Relaxed point defects in CaCu6O8 (Fm-3m)

Each is one defect in a periodic cell, named by the atoms that it adds and removes. Nearby atoms may have rearranged, and its site needn't be the most stable one. Unless it was free, the lattice is the bulk crystal's, which may come from another functional.

One interstitial Si atom (Ca5Cu30O40Si, net moment 8.1 μB), relaxed in r2SCAN with the lattice free:
76
Lattice="-0.0007 -0.0021 9.2928 9.2917 4.6285 13.9375 4.6305 13.9166 27.875" pbc="T T T"
Si 2.314 2.321 6.97
O 1.306 1.807 8.149
Cu 2.172 2.386 9.796
O 6.025 3.262 10.594
O 3.352 3.371 10.75
O 1.186 1.205 10.871
Cu 2.311 4.76 11.582
O 1.179 3.425 12.343
Cu 2.148 2.228 13.412
O 1.296 2.788 15.077
Cu 7.004 4.648 16.246
Cu 2.468 5.181 16.2
Cu 4.718 7.055 16.272
O 3.3 3.51 16.771
O 6.003 5.97 17.185
O 6.134 3.343 17.299
O 3.448 6.233 17.381
Cu 6.883 6.956 18.545
Ca 4.656 4.65 18.577
Cu 2.368 7.078 18.639
O 5.972 5.958 19.938
O 3.323 6.056 19.945
O 7.796 7.984 19.86
Cu 6.917 4.583 20.896
Cu 8.91 6.93 20.887
Cu 4.67 6.96 20.903
Cu 6.903 9.282 20.887
O 7.795 5.902 21.941
O 3.339 7.937 21.854
O 5.986 7.926 21.874
Cu 6.895 6.946 23.231
Ca 4.639 9.281 23.226
O 7.872 5.98 24.539
O 6.011 7.965 24.548
O 3.303 7.944 24.6
O 5.977 10.623 24.587
Cu 9.125 6.961 25.536
Cu 6.949 9.297 25.546
Cu 4.599 11.548 25.542
O 7.854 7.945 26.509
O 7.929 10.608 26.527
O 10.651 10.642 26.552
O 5.932 12.441 26.584
Ca 9.26 9.268 27.861
Cu 6.943 11.503 27.919
O 10.577 10.729 29.149
O 5.96 12.514 29.225
O 7.916 10.594 29.259
Cu 4.613 11.593 30.197
Cu 9.267 11.62 30.195
Cu 6.925 13.787 30.219
O 5.953 10.599 31.127
O 7.937 12.515 31.162
O 10.65 12.565 31.177
Cu 6.978 11.481 32.463
Ca 9.31 13.888 32.52
O 8.063 12.342 33.739
O 10.668 12.569 33.911
O 7.975 15.066 34.365
Cu 9.348 11.506 34.82
Cu 11.676 13.894 34.835
Cu 7.119 13.404 34.93
O 12.588 15.267 35.831
Cu 11.628 11.666 37.128
Cu 11.666 16.229 37.183
O 12.566 15.232 38.507
Cu 11.617 13.896 39.497
Cu 9.359 16.198 39.469
O 7.978 15.16 40.362
O 10.673 15.225 40.45
O 12.583 17.194 40.42
Cu 11.671 16.206 41.769
Ca 13.903 18.529 41.81
O 10.77 15.19 43.099
O 12.586 17.213 43.164
Cu 9.64 16.206 44.155
